Relaxed structures: CdGaS2Cl

In CdGaS2Cl, every Ga atom was replaced by Al, Sc or In. Each began in the structure of CdGaS2Cl, and the atoms and the lattice relaxed within its symmetry.

CdGaS2Cl (P2/m), unstable to distortion according to a learned potential, relaxed in r2SCAN (VASP):
{"group": "P2/m", "cell": {"a": 4.312, "b": 3.495, "c": 7.807, "beta": 100.07}, "sites": [["Cd", "1e", 0.5, 0.5, 0], ["Cl", "1a", 0, 0, 0], ["Ga", "1g", 0.5, 0, 0.5], ["S", "2n", 0.358, 0.5, 0.672]]}

CdGaS2Cl (P2/m), unstable to distortion according to a learned potential, relaxed in LDA (VASP):
{"group": "P2/m", "cell": {"a": 4.178, "b": 3.455, "c": 7.655, "beta": 100.07}, "sites": [["Cd", "1e", 0.5, 0.5, 0], ["Cl", "1a", 0, 0, 0], ["Ga", "1g", 0.5, 0, 0.5], ["S", "2n", 0.3452, 0.5, 0.6719]]}

CdScS2Cl (P2/m), held on the lattice of CdGaS2Cl, relaxed in r2SCAN (VASP):
{"group": "P2/m", "cell": {"a": 4.311, "b": 3.495, "c": 7.807, "beta": 100.07}, "sites": [["Cd", "1e", 0.5, 0.5, 0], ["Cl", "1a", 0, 0, 0], ["S", "2n", 0.3076, 0.5, 0.6795], ["Sc", "1g", 0.5, 0, 0.5]]}

CdScS2Cl (P2/m), held on the lattice of CdGaS2Cl, relaxed in LDA (VASP):
{"group": "P2/m", "cell": {"a": 4.178, "b": 3.455, "c": 7.655, "beta": 100.07}, "sites": [["Cd", "1e", 0.5, 0.5, 0], ["Cl", "1a", 0, 0, 0], ["S", "2n", 0.2892, 0.5, 0.6778], ["Sc", "1g", 0.5, 0, 0.5]]}
